Relaxed crystal structures

Ba2Y2O5 (C2/m), relaxed in r2SCAN:
{"group": "C2/m", "cell": {"a": 12.346, "b": 4.299, "c": 7.082, "beta": 123.71}, "sites": [["Ba", "4i", 0.3702, 0, 0.0214], ["Y", "4i", 0.1125, 0, 0.4132], ["O", "2a", 0, 0, 0], ["O", "4i", 0.1133, 0, 0.7265], ["O", "4i", 0.3442, 0, 0.6188]]}

Ba3Y4O9 (R32), relaxed in r2SCAN:
{"group": "R32", "cell": {"a": 6.096, "c": 25.438}, "sites": [["Ba", "3a", 0, 0, 0], ["Ba", "6c", 0, 0, 0.4169], ["Y", "6c", 0, 0, 0.1565], ["Y", "6c", 0, 0, 0.2819], ["O", "9d", 0.4357, 0, 0], ["O", "18f", 0.0138, 0.5694, 0.4437]]}
